Relaxed structures from a DFT study of the MnP-type NiSi(010) / 7 N atoms per nm² / MnP-type NiSi(010) junction

They can include metastable forms and reference structures, such as a clean host or a free molecule. Learned potentials proposed many of the starting structures, and made any amorphous part.

The stack (N4Ni56Si56), relaxed in r2SCAN under constraints:
116
Lattice="7.5598 0 0 0.6486 7.5319 0 0 0 37" pbc="T T F"
Si 1.579 0.156 6.5
Si 6.043 0.783 6.5
Ni 2.607 2.285 6.5
Ni 0.377 3.708 6.5
Si 5.684 3.922 6.5
Si 2.587 4.549 6.5
Ni 6.711 6.051 6.5
Ni 4.482 7.474 6.5
Ni 0 0 8.172
Si 4.124 1.502 8.172
Si 1.027 2.13 8.172
Ni 6.333 2.343 8.172
Ni 4.104 3.766 8.172
Si 0.668 5.268 8.172
Si 5.132 5.896 8.172
Ni 2.878 6.109 8.172
Si 1.579 0.156 9.844
Si 6.043 0.783 9.844
Ni 2.607 2.285 9.844
Ni 0.377 3.708 9.844
Si 5.684 3.922 9.844
Si 2.587 4.549 9.844
Ni 6.711 6.051 9.844
Ni 4.482 7.474 9.844
Ni 7.555 0.001 11.504
Si 4.125 1.503 11.515
Si 1.026 2.129 11.515
Ni 6.332 2.349 11.504
Ni 4.099 3.767 11.504
Si 0.669 5.269 11.515
Si 5.13 5.895 11.515
Ni 2.876 6.115 11.504
Si 1.578 0.158 13.173
Si 6.039 0.785 13.172
Ni 2.602 2.278 13.179
Ni 0.385 3.71 13.179
Si 5.682 3.924 13.173
Si 2.584 4.551 13.172
Ni 6.706 6.044 13.179
Ni 4.489 7.476 13.179
Ni 7.557 0.014 14.835
Ni 6.319 2.346 14.836
Ni 4.101 3.779 14.836
Ni 2.863 6.112 14.836
Si 4.138 1.52 14.868
Si 1.006 2.116 14.868
Si 0.683 5.286 14.868
Si 5.111 5.882 14.868
Si 1.677 0.21 16.402
Si 5.979 0.689 16.401
Ni 2.645 2.239 16.41
Ni 0.419 3.664 16.41
Si 5.781 3.976 16.402
Si 2.523 4.455 16.401
Ni 6.749 6.005 16.41
Ni 4.523 7.43 16.41
N 1.017 0.083 18.035
N 6.16 1.333 18.036
N 5.121 3.848 18.035
N 2.704 5.1 18.036
Ni 2.863 1.094 18.716
Si 0.25 1.53 18.688
Si 4.783 2.222 18.687
Ni 1.537 3.347 18.716
Ni 6.967 4.86 18.716
Si 4.354 5.296 18.688
Si 1.327 5.988 18.687
Ni 5.641 7.113 18.716
Si 2.996 2.634 20.441
Si 7.553 3.347 20.442
Si 7.1 6.4 20.441
Si 4.097 7.113 20.442
Ni 6.547 1.171 20.63
Ni 5.25 3.45 20.628
Ni 3.092 4.937 20.63
Ni 1.794 7.216 20.629
Ni 2.785 1.088 22.156
Si 0.549 1.336 22.202
Si 4.953 1.909 22.202
Ni 1.552 3.426 22.156
Ni 6.889 4.854 22.156
Si 4.653 5.102 22.202
Si 1.497 5.675 22.202
Ni 5.656 7.192 22.156
Ni 6.503 1.146 23.833
Si 3.063 2.646 23.841
Si 7.536 3.283 23.841
Ni 5.279 3.493 23.834
Ni 3.048 4.912 23.833
Si 7.167 6.412 23.841
Si 4.08 7.049 23.841
Ni 1.823 7.259 23.834
Ni 2.779 1.089 25.512
Si 0.525 1.302 25.512
Si 4.988 1.929 25.512
Ni 1.552 3.432 25.512
Ni 6.883 4.855 25.512
Si 4.629 5.068 25.512
Si 1.533 5.695 25.512
Ni 5.656 7.198 25.512
Ni 6.505 1.147 27.184
Si 3.069 2.649 27.184
Si 7.533 3.276 27.184
Ni 5.279 3.49 27.184
Ni 3.05 4.912 27.184
Si 7.173 6.415 27.184
Si 4.077 7.042 27.184
Ni 1.823 7.256 27.184
Ni 2.779 1.089 28.856
Si 0.525 1.302 28.856
Si 4.988 1.929 28.856
Ni 1.552 3.432 28.856
Ni 6.883 4.855 28.856
Si 4.629 5.068 28.856
Si 1.533 5.695 28.856
Ni 5.656 7.198 28.856

The stack (N4Ni56Si56), relaxed in r2SCAN under constraints:
116
Lattice="7.5598 0 0 0.6486 7.5319 0 0 0 37" pbc="T T F"
Si 1.579 0.156 6.5
Si 6.043 0.783 6.5
Ni 2.607 2.285 6.5
Ni 0.377 3.708 6.5
Si 5.684 3.922 6.5
Si 2.587 4.549 6.5
Ni 6.711 6.051 6.5
Ni 4.482 7.474 6.5
Ni 0 0 8.172
Si 4.124 1.502 8.172
Si 1.027 2.13 8.172
Ni 6.333 2.343 8.172
Ni 4.104 3.766 8.172
Si 0.668 5.268 8.172
Si 5.132 5.896 8.172
Ni 2.878 6.109 8.172
Si 1.579 0.156 9.844
Si 6.043 0.783 9.844
Ni 2.607 2.285 9.844
Ni 0.377 3.708 9.844
Si 5.684 3.922 9.844
Si 2.587 4.549 9.844
Ni 6.711 6.051 9.844
Ni 4.482 7.474 9.844
Ni 7.558 0 11.523
Si 4.117 1.5 11.516
Si 1.03 2.137 11.515
Ni 6.333 2.346 11.523
Ni 4.102 3.766 11.523
Si 0.661 5.266 11.516
Si 5.134 5.903 11.515
Ni 2.878 6.112 11.523
Si 1.604 0.189 13.154
Si 6.007 0.763 13.154
Ni 2.606 2.28 13.201
Ni 0.384 3.707 13.201
Si 5.708 3.955 13.154
Si 2.552 4.529 13.154
Ni 6.71 6.046 13.201
Ni 4.488 7.473 13.201
Ni 0.042 0.025 14.725
Ni 6.304 2.303 14.727
Ni 4.147 3.791 14.725
Ni 2.849 6.069 14.727
Si 4.049 1.488 14.916
Si 1.047 2.2 14.915
Si 0.593 5.254 14.916
Si 5.151 5.966 14.915
Ni 2.59 2.2 16.642
Ni 0.46 3.713 16.641
Ni 6.694 5.966 16.642
Ni 4.564 7.479 16.641
Si 1.302 0.383 16.668
Si 5.836 1.075 16.668
Si 5.407 4.149 16.668
Si 2.38 4.841 16.668
N 7.212 0.187 17.321
N 6.173 2.701 17.321
N 3.757 3.953 17.321
N 2.718 6.467 17.321
Ni 3.693 1.094 18.948
Ni 1.469 2.521 18.947
Ni 7.797 4.86 18.948
Ni 5.573 6.286 18.947
Si 6.83 2.83 18.956
Si 3.573 3.31 18.956
Si 3.375 6.596 18.956
Si 7.678 7.076 18.956
Si 5.187 0.376 20.489
Si 2.055 0.971 20.489
Ni 7.368 1.201 20.521
Ni 5.15 2.634 20.522
Si 1.732 4.141 20.489
Si 6.159 4.737 20.489
Ni 3.912 4.967 20.521
Ni 1.695 6.4 20.522
Ni 3.651 1.133 22.179
Ni 1.434 2.566 22.179
Si 6.73 2.779 22.184
Si 3.632 3.406 22.185
Ni 7.755 4.899 22.179
Ni 5.538 6.331 22.179
Si 3.275 6.545 22.184
Si 7.736 7.172 22.185
Si 5.173 0.358 23.842
Si 2.074 0.984 23.843
Si 1.718 4.124 23.842
Si 6.178 4.75 23.843
Ni 7.38 1.204 23.853
Ni 5.148 2.622 23.853
Ni 3.925 4.97 23.853
Ni 1.692 6.388 23.853
Ni 3.655 1.141 25.514
Ni 1.425 2.564 25.514
Si 6.731 2.777 25.514
Si 3.635 3.404 25.514
Ni 7.759 4.907 25.514
Ni 5.53 6.329 25.514
Si 3.276 6.543 25.514
Si 7.739 7.17 25.514
Si 5.171 0.358 27.186
Si 2.075 0.985 27.186
Ni 7.381 1.198 27.186
Ni 5.152 2.621 27.186
Si 1.716 4.124 27.186
Si 6.179 4.751 27.186
Ni 3.926 4.964 27.186
Ni 1.697 6.387 27.186
Ni 3.655 1.141 28.858
Ni 1.425 2.564 28.858
Si 6.731 2.777 28.858
Si 3.635 3.404 28.858
Ni 7.759 4.907 28.858
Ni 5.53 6.329 28.858
Si 3.276 6.543 28.858
Si 7.739 7.17 28.858

The stack (N4Ni56Si56), relaxed in r2SCAN under constraints:
116
Lattice="7.5598 0 0 0.6486 7.5319 0 0 0 37" pbc="T T F"
Si 1.579 0.156 6.5
Si 6.043 0.783 6.5
Ni 2.607 2.285 6.5
Ni 0.377 3.708 6.5
Si 5.684 3.922 6.5
Si 2.587 4.549 6.5
Ni 6.711 6.051 6.5
Ni 4.482 7.474 6.5
Ni 0 0 8.172
Si 4.124 1.502 8.172
Si 1.027 2.13 8.172
Ni 6.333 2.343 8.172
Ni 4.104 3.766 8.172
Si 0.668 5.268 8.172
Si 5.132 5.896 8.172
Ni 2.878 6.109 8.172
Si 1.579 0.156 9.844
Si 6.043 0.783 9.844
Ni 2.607 2.285 9.844
Ni 0.377 3.708 9.844
Si 5.684 3.922 9.844
Si 2.587 4.549 9.844
Ni 6.711 6.051 9.844
Ni 4.482 7.474 9.844
Ni 7.556 0.003 11.508
Si 4.122 1.503 11.516
Si 1.027 2.132 11.516
Ni 6.331 2.348 11.508
Ni 4.101 3.769 11.508
Si 0.667 5.269 11.516
Si 5.131 5.898 11.516
Ni 2.875 6.114 11.508
Si 1.581 0.167 13.172
Si 6.031 0.783 13.172
Ni 2.603 2.279 13.181
Ni 0.385 3.711 13.181
Si 5.685 3.933 13.172
Si 2.575 4.549 13.172
Ni 6.707 6.045 13.181
Ni 4.489 7.477 13.181
Ni 7.557 0.007 14.828
Ni 6.327 2.346 14.827
Ni 4.102 3.773 14.828
Ni 2.871 6.112 14.827
Si 4.12 1.522 14.886
Si 1.007 2.135 14.885
Si 0.664 5.288 14.886
Si 5.112 5.901 14.885
Si 1.657 0.212 16.386
Si 5.98 0.708 16.385
Ni 2.636 2.25 16.447
Ni 0.409 3.674 16.45
Si 5.762 3.978 16.386
Si 2.525 4.474 16.384
Ni 6.741 6.016 16.447
Ni 4.513 7.44 16.45
N 6.445 1.08 18.046
N 5.355 3.55 18.049
N 2.989 4.846 18.046
N 1.9 7.315 18.049
Si 6.848 2.714 18.545
Si 3.392 6.48 18.545
Si 3.696 3.295 18.564
Si 7.8 7.061 18.564
Ni 2.548 1.37 18.827
Ni 1.3 3.693 18.825
Ni 6.652 5.136 18.827
Ni 5.405 7.459 18.825
Ni 6.403 1.308 20.546
Si 4.121 1.495 20.453
Si 1.036 2.136 20.452
Ni 2.948 5.074 20.546
Si 0.665 5.261 20.453
Si 5.14 5.902 20.452
Ni 5.13 3.611 20.551
Ni 1.674 7.377 20.551
Ni 2.55 1.351 22.132
Si 6.683 2.857 22.143
Si 3.562 3.465 22.144
Ni 1.314 3.686 22.134
Ni 6.655 5.117 22.133
Si 3.227 6.623 22.143
Si 7.666 7.231 22.144
Ni 5.419 7.452 22.134
Ni 6.381 1.283 23.802
Si 4.127 1.5 23.803
Si 1.03 2.127 23.803
Ni 5.158 3.63 23.801
Ni 2.926 5.049 23.802
Si 0.672 5.266 23.803
Si 5.134 5.893 23.803
Ni 1.702 7.396 23.801
Ni 2.548 1.345 25.474
Si 6.671 2.848 25.474
Si 3.575 3.475 25.474
Ni 1.321 3.688 25.474
Ni 6.652 5.111 25.474
Si 3.216 6.614 25.474
Si 7.679 7.241 25.474
Ni 5.425 7.454 25.474
Ni 6.381 1.288 27.146
Si 4.127 1.501 27.146
Si 1.031 2.128 27.146
Ni 5.154 3.631 27.146
Ni 2.925 5.053 27.146
Si 0.671 5.267 27.146
Si 5.135 5.894 27.146
Ni 1.699 7.397 27.146
Ni 2.548 1.345 28.818
Si 6.671 2.848 28.818
Si 3.575 3.475 28.818
Ni 1.321 3.688 28.818
Ni 6.652 5.111 28.818
Si 3.216 6.614 28.818
Si 7.679 7.241 28.818
Ni 5.425 7.454 28.818

The stack (N4Ni56Si56), relaxed in r2SCAN under constraints:
116
Lattice="7.5598 0 0 0.6486 7.5319 0 0 0 37" pbc="T T F"
Si 1.579 0.156 6.5
Si 6.043 0.783 6.5
Ni 2.607 2.285 6.5
Ni 0.377 3.708 6.5
Si 5.684 3.922 6.5
Si 2.587 4.549 6.5
Ni 6.711 6.051 6.5
Ni 4.482 7.474 6.5
Ni 0 0 8.172
Si 4.124 1.502 8.172
Si 1.027 2.13 8.172
Ni 6.333 2.343 8.172
Ni 4.104 3.766 8.172
Si 0.668 5.268 8.172
Si 5.132 5.896 8.172
Ni 2.878 6.109 8.172
Si 1.579 0.156 9.844
Si 6.043 0.783 9.844
Ni 2.607 2.285 9.844
Ni 0.377 3.708 9.844
Si 5.684 3.922 9.844
Si 2.587 4.549 9.844
Ni 6.711 6.051 9.844
Ni 4.482 7.474 9.844
Si 4.125 1.508 11.509
Si 1.031 2.117 11.514
Ni 6.338 2.338 11.522
Ni 4.101 3.772 11.515
Si 0.669 5.273 11.513
Si 5.138 5.899 11.516
Ni 2.876 6.118 11.514
Ni 8.207 7.527 11.506
Si 5.704 3.946 13.15
Si 1.578 0.156 13.193
Si 6.053 0.741 13.168
Ni 2.607 2.281 13.175
Ni 0.395 3.708 13.166
Si 2.566 4.556 13.179
Ni 6.704 6.034 13.216
Ni 4.485 7.473 13.167
Ni 6.335 2.331 14.702
Ni 4.135 3.777 14.725
Ni 0.035 0.003 14.836
Si 4.122 1.512 14.842
Si 1.058 2.155 14.872
Si 0.645 5.215 14.886
Si 5.103 5.933 14.903
Ni 2.856 6.089 14.86
Ni 3.94 0.004 16.5
Ni 2.605 2.247 16.528
Ni 0.39 3.65 16.535
Ni 6.675 5.948 16.537
Si 5.951 0.926 16.626
Si 5.55 4.017 16.642
Si 1.64 0.093 16.67
Si 2.434 4.646 16.696
N 7.412 0.088 17.068
N 6.277 2.512 17.259
N 3.939 3.895 17.326
N 2.232 6.078 17.742
Si 8.133 6.687 18.602
Ni 2.769 1.132 18.82
Ni 5.628 7.1 18.77
Si 6.872 2.643 18.915
Si 3.667 3.219 18.935
Ni 1.43 3.397 18.938
Ni 6.881 4.887 18.9
Si 3.462 6.434 18.963
Si 4.413 1.184 20.347
Ni 6.636 0.905 20.38
Si 1.239 1.77 20.414
Si 5.36 5.591 20.42
Ni 5.366 3.351 20.474
Ni 3.135 4.779 20.549
Si 0.895 4.963 20.508
Ni 1.915 7.09 20.535
Ni 2.787 1.061 22.114
Si 6.878 2.495 22.092
Si 3.798 3.141 22.124
Ni 1.523 3.351 22.125
Si 7.87 6.93 22.14
Ni 5.634 7.154 22.113
Ni 6.862 4.789 22.152
Si 3.461 6.335 22.157
Ni 6.595 0.97 23.802
Si 4.347 1.192 23.788
Si 1.245 1.809 23.785
Ni 5.379 3.314 23.794
Ni 3.15 4.736 23.784
Si 0.895 4.946 23.788
Si 5.356 5.586 23.788
Ni 1.917 7.083 23.789
Ni 2.768 1.031 25.456
Si 6.892 2.533 25.456
Si 3.796 3.16 25.456
Ni 1.542 3.374 25.456
Ni 6.872 4.797 25.456
Si 3.436 6.299 25.456
Si 7.9 6.926 25.456
Ni 5.646 7.14 25.456
Ni 6.601 0.973 27.128
Si 4.348 1.186 27.128
Si 1.251 1.814 27.128
Ni 5.375 3.316 27.128
Ni 3.146 4.739 27.128
Si 0.892 4.952 27.128
Si 5.356 5.58 27.128
Ni 1.919 7.082 27.128
Ni 2.768 1.031 28.8
Si 6.892 2.533 28.8
Si 3.796 3.16 28.8
Ni 1.542 3.374 28.8
Ni 6.872 4.797 28.8
Si 3.436 6.299 28.8
Si 7.9 6.926 28.8
Ni 5.646 7.14 28.8

The stack (N4Ni56Si56), relaxed in r2SCAN under constraints:
116
Lattice="7.5598 0 0 0.6486 7.5319 0 0 0 37" pbc="T T F"
Si 1.579 0.156 6.5
Si 6.043 0.783 6.5
Ni 2.607 2.285 6.5
Ni 0.377 3.708 6.5
Si 5.684 3.922 6.5
Si 2.587 4.549 6.5
Ni 6.711 6.051 6.5
Ni 4.482 7.474 6.5
Ni 0 0 8.172
Si 4.124 1.502 8.172
Si 1.027 2.13 8.172
Ni 6.333 2.343 8.172
Ni 4.104 3.766 8.172
Si 0.668 5.268 8.172
Si 5.132 5.896 8.172
Ni 2.878 6.109 8.172
Si 1.579 0.156 9.844
Si 6.043 0.783 9.844
Ni 2.607 2.285 9.844
Ni 0.377 3.708 9.844
Si 5.684 3.922 9.844
Si 2.587 4.549 9.844
Ni 6.711 6.051 9.844
Ni 4.482 7.474 9.844
Ni 7.554 0.003 11.508
Si 4.143 1.502 11.506
Si 1.019 2.12 11.506
Ni 6.336 2.348 11.503
Ni 4.11 3.766 11.512
Si 0.664 5.27 11.51
Si 5.129 5.903 11.509
Ni 2.873 6.118 11.513
Ni 2.606 2.266 13.147
Si 2.551 4.529 13.139
Si 1.569 0.165 13.194
Si 6.06 0.784 13.2
Ni 0.392 3.711 13.18
Si 5.703 3.929 13.172
Ni 6.713 6.056 13.17
Ni 4.494 7.492 13.165
Ni 6.357 2.36 14.762
Ni 4.076 3.781 14.755
Si 5.122 5.92 14.83
Ni 2.888 6.067 14.76
Ni 0.036 0.022 14.932
Si 4.114 1.552 14.879
Si 1.062 2.132 14.874
Si 0.653 5.27 14.876
Si 1.767 0.017 16.448
Ni 6.703 5.954 16.428
Ni 4.654 7.503 16.445
Ni 0.385 3.683 16.499
Si 6.096 0.777 16.624
Ni 2.555 2.188 16.555
Si 5.46 4.118 16.578
Si 2.478 4.596 16.628
N 6.199 2.582 17.034
N 4.052 4.49 17.634
N 2.146 6.201 17.644
N 6.91 0.577 18.244
Si 3.719 6.096 18.65
Ni 2.994 0.972 18.723
Si 7.013 2.382 18.654
Si 0.738 6.573 18.7
Si 3.782 3.142 18.83
Ni 1.544 3.188 18.833
Ni 7.055 4.738 18.85
Ni 5.813 7.008 18.779
Ni 5.513 3.138 20.346
Si 4.488 1.027 20.404
Si 1.436 1.607 20.399
Si 1.076 4.771 20.447
Si 5.544 5.422 20.402
Ni 6.752 0.8 20.516
Ni 3.31 4.624 20.518
Ni 2.122 6.911 20.522
Ni 2.944 0.893 22.131
Si 7.049 2.375 22.078
Si 3.98 2.995 22.084
Ni 1.704 3.2 22.113
Ni 7.044 4.635 22.108
Si 3.646 6.162 22.139
Si 8.055 6.762 22.106
Ni 5.806 6.98 22.098
Ni 6.773 0.812 23.775
Si 4.53 1.039 23.772
Si 1.407 1.657 23.772
Ni 5.555 3.156 23.77
Ni 3.325 4.574 23.765
Si 1.068 4.788 23.769
Si 5.533 5.422 23.768
Ni 2.088 6.925 23.766
Ni 2.942 0.874 25.434
Si 7.066 2.377 25.434
Si 3.97 3.004 25.434
Ni 1.716 3.217 25.434
Ni 7.047 4.64 25.434
Si 3.61 6.142 25.434
Si 8.074 6.77 25.434
Ni 5.82 6.983 25.434
Ni 6.775 0.816 27.106
Si 4.522 1.03 27.106
Si 1.426 1.657 27.106
Ni 5.549 3.159 27.106
Ni 3.32 4.582 27.106
Si 1.066 4.796 27.106
Si 5.53 5.423 27.106
Ni 2.093 6.925 27.106
Ni 2.942 0.874 28.778
Si 7.066 2.377 28.778
Si 3.97 3.004 28.778
Ni 1.716 3.217 28.778
Ni 7.047 4.64 28.778
Si 3.61 6.142 28.778
Si 8.074 6.77 28.778
Ni 5.82 6.983 28.778

The stack (N4Ni56Si56), relaxed in r2SCAN under constraints:
116
Lattice="7.5598 0 0 0.6486 7.5319 0 0 0 37" pbc="T T F"
Si 1.579 0.156 6.5
Si 6.043 0.783 6.5
Ni 2.607 2.285 6.5
Ni 0.377 3.708 6.5
Si 5.684 3.922 6.5
Si 2.587 4.549 6.5
Ni 6.711 6.051 6.5
Ni 4.482 7.474 6.5
Ni 0 0 8.172
Si 4.124 1.502 8.172
Si 1.027 2.13 8.172
Ni 6.333 2.343 8.172
Ni 4.104 3.766 8.172
Si 0.668 5.268 8.172
Si 5.132 5.896 8.172
Ni 2.878 6.109 8.172
Si 1.579 0.156 9.844
Si 6.043 0.783 9.844
Ni 2.607 2.285 9.844
Ni 0.377 3.708 9.844
Si 5.684 3.922 9.844
Si 2.587 4.549 9.844
Ni 6.711 6.051 9.844
Ni 4.482 7.474 9.844
Ni 7.555 0.007 11.526
Si 4.119 1.51 11.516
Si 1.042 2.137 11.529
Ni 6.333 2.349 11.503
Ni 4.098 3.767 11.509
Si 0.674 5.28 11.507
Si 5.137 5.889 11.513
Ni 2.884 6.111 11.492
Si 1.618 0.155 13.135
Ni 0.385 3.719 13.149
Si 6.016 0.804 13.194
Ni 2.626 2.264 13.224
Si 5.68 3.927 13.169
Si 2.575 4.544 13.175
Ni 6.691 6.048 13.182
Ni 4.492 7.467 13.163
Ni 0.661 7.52 14.672
Si 0.951 2.091 14.814
Ni 6.294 2.39 14.801
Ni 4.109 3.795 14.821
Ni 2.84 6.099 14.846
Si 4.248 1.441 14.95
Si 0.627 5.259 14.867
Si 5.094 5.94 14.871
Si 1.642 0.278 16.322
Ni 2.668 2.278 16.288
Si 5.775 4.004 16.379
Si 2.386 4.484 16.415
Ni 6.715 6.07 16.387
Ni 0.34 3.526 16.485
Ni 4.457 7.333 16.588
N 0.843 0.386 17.902
N 4.935 3.985 17.906
N 2.489 5.29 18.032
Si 7.585 1.953 18.103
Si 5.941 7.305 18.2
Si 4.205 5.537 18.335
N 5.946 1.41 18.579
Ni 2.67 1.432 18.662
Si 4.591 2.527 18.81
Ni 1.318 3.671 18.822
Ni 6.956 5.312 18.827
Si 1.298 6.377 18.778
Ni 5.134 6.127 20.221
Si 3.146 0.224 20.521
Si 2.757 2.92 20.508
Si 7.365 3.65 20.515
Ni 6.335 1.56 20.628
Ni 2.853 5.224 20.675
Si 7.144 6.786 20.721
Ni 0.984 0.024 20.79
Ni 5.018 3.737 20.751
Ni 2.531 1.448 22.333
Si 0.269 1.684 22.28
Si 4.768 2.199 22.306
Ni 1.346 3.742 22.292
Ni 6.682 5.152 22.283
Si 4.394 5.395 22.328
Si 1.35 5.967 22.337
Ni 5.435 7.519 22.268
Ni 5.057 3.805 23.933
Si 3.863 7.364 23.947
Ni 0.944 0.056 23.954
Ni 6.279 1.464 23.983
Si 2.849 2.982 23.984
Si 7.316 3.602 23.961
Ni 2.823 5.235 23.986
Si 6.942 6.736 23.953
Ni 2.557 1.413 25.636
Si 0.303 1.626 25.636
Si 4.767 2.254 25.636
Ni 1.33 3.756 25.636
Ni 6.661 5.179 25.636
Si 4.407 5.392 25.636
Si 1.311 6.02 25.636
Ni 5.435 7.522 25.636
Ni 0.953 0.048 27.308
Ni 6.284 1.471 27.308
Si 2.847 2.973 27.308
Si 7.311 3.6 27.308
Ni 5.057 3.814 27.308
Ni 2.828 5.237 27.308
Si 6.951 6.739 27.308
Si 3.855 7.366 27.308
Ni 2.557 1.413 28.98
Si 0.303 1.626 28.98
Si 4.767 2.254 28.98
Ni 1.33 3.756 28.98
Ni 6.661 5.179 28.98
Si 4.407 5.392 28.98
Si 1.311 6.02 28.98
Ni 5.435 7.522 28.98

The stack (N4Ni55Si55), relaxed in r2SCAN under constraints:
114
Lattice="7.5598 0 0 0.6486 7.5319 0 0 0 37" pbc="T T F"
Si 1.579 0.156 6.5
Si 6.043 0.783 6.5
Ni 2.607 2.285 6.5
Ni 0.377 3.708 6.5
Si 5.684 3.922 6.5
Si 2.587 4.549 6.5
Ni 6.711 6.051 6.5
Ni 4.482 7.474 6.5
Ni 0 0 8.172
Si 4.124 1.502 8.172
Si 1.027 2.13 8.172
Ni 6.333 2.343 8.172
Ni 4.104 3.766 8.172
Si 0.668 5.268 8.172
Si 5.132 5.896 8.172
Ni 2.878 6.109 8.172
Si 1.579 0.156 9.844
Si 6.043 0.783 9.844
Ni 2.607 2.285 9.844
Ni 0.377 3.708 9.844
Si 5.684 3.922 9.844
Si 2.587 4.549 9.844
Ni 6.711 6.051 9.844
Ni 4.482 7.474 9.844
Si 4.117 1.501 11.516
Si 1.023 2.12 11.508
Ni 6.322 2.346 11.543
Ni 4.088 3.768 11.493
Si 0.69 5.267 11.501
Si 5.121 5.888 11.508
Ni 2.874 6.117 11.523
Ni 0.651 7.526 11.491
Si 6.049 0.722 13.146
Ni 6.722 6.024 13.145
Si 1.568 0.144 13.209
Ni 2.595 2.285 13.162
Ni 0.381 3.725 13.15
Si 5.638 3.956 13.197
Si 2.603 4.548 13.209
Ni 4.489 7.467 13.193
Ni 6.349 2.325 14.64
Ni 0.005 0.011 14.836
Si 4.154 1.524 14.803
Si 1.025 2.128 14.807
Si 5.167 5.901 14.849
Ni 2.836 6.111 14.807
Ni 4.103 3.85 14.867
Si 0.675 5.218 14.876
Ni 2.659 2.354 16.316
Ni 0.323 3.63 16.485
Ni 6.703 5.937 16.478
Ni 4.613 7.498 16.476
Si 5.862 1.178 16.56
Si 1.404 0.677 16.928
N 3.586 3.956 16.876
Si 2.16 4.945 17.012
N 7.242 0.213 17.133
Si 5.252 4.304 17.23
N 2.863 6.651 17.218
N 6.035 2.713 17.447
Ni 1.645 2.396 18.536
Ni 0.573 4.749 18.715
Ni 5.771 5.969 18.73
Si 7.801 6.931 18.739
Si 3.727 6.67 18.813
Si 7.066 2.725 18.877
Si 2.372 0.964 20.135
Si 2.088 3.95 20.216
Si 5.367 0.179 20.28
Ni 7.629 1.016 20.303
Ni 4.167 4.866 20.346
Ni 1.973 6.269 20.306
Si 6.42 4.544 20.363
Ni 5.491 2.434 20.557
Ni 3.91 0.973 21.916
Si 3.894 3.274 21.946
Ni 1.746 2.391 21.991
Si 7.098 2.615 22.046
Ni 0.521 4.73 21.962
Ni 5.821 6.177 22.01
Si 3.542 6.395 21.968
Si 8.019 7.007 21.973
Si 5.46 0.214 23.638
Si 2.383 0.817 23.627
Ni 5.436 2.47 23.615
Si 2.014 3.966 23.642
Si 6.475 4.598 23.635
Ni 4.211 4.814 23.644
Ni 1.982 6.23 23.645
Ni 0.124 1.032 23.666
Ni 3.944 0.98 25.309
Ni 1.715 2.403 25.309
Si 7.021 2.616 25.309
Si 3.925 3.243 25.309
Ni 0.489 4.746 25.309
Ni 5.819 6.169 25.309
Si 3.566 6.382 25.309
Si 8.029 7.009 25.309
Si 5.461 0.197 26.981
Si 2.365 0.824 26.981
Ni 0.111 1.038 26.981
Ni 5.442 2.461 26.981
Si 2.006 3.963 26.981
Si 6.469 4.59 26.981
Ni 4.216 4.804 26.981
Ni 1.986 6.226 26.981
Ni 3.944 0.98 28.653
Ni 1.715 2.403 28.653
Si 7.021 2.616 28.653
Si 3.925 3.243 28.653
Ni 0.489 4.746 28.653
Ni 5.819 6.169 28.653
Si 3.566 6.382 28.653
Si 8.029 7.009 28.653
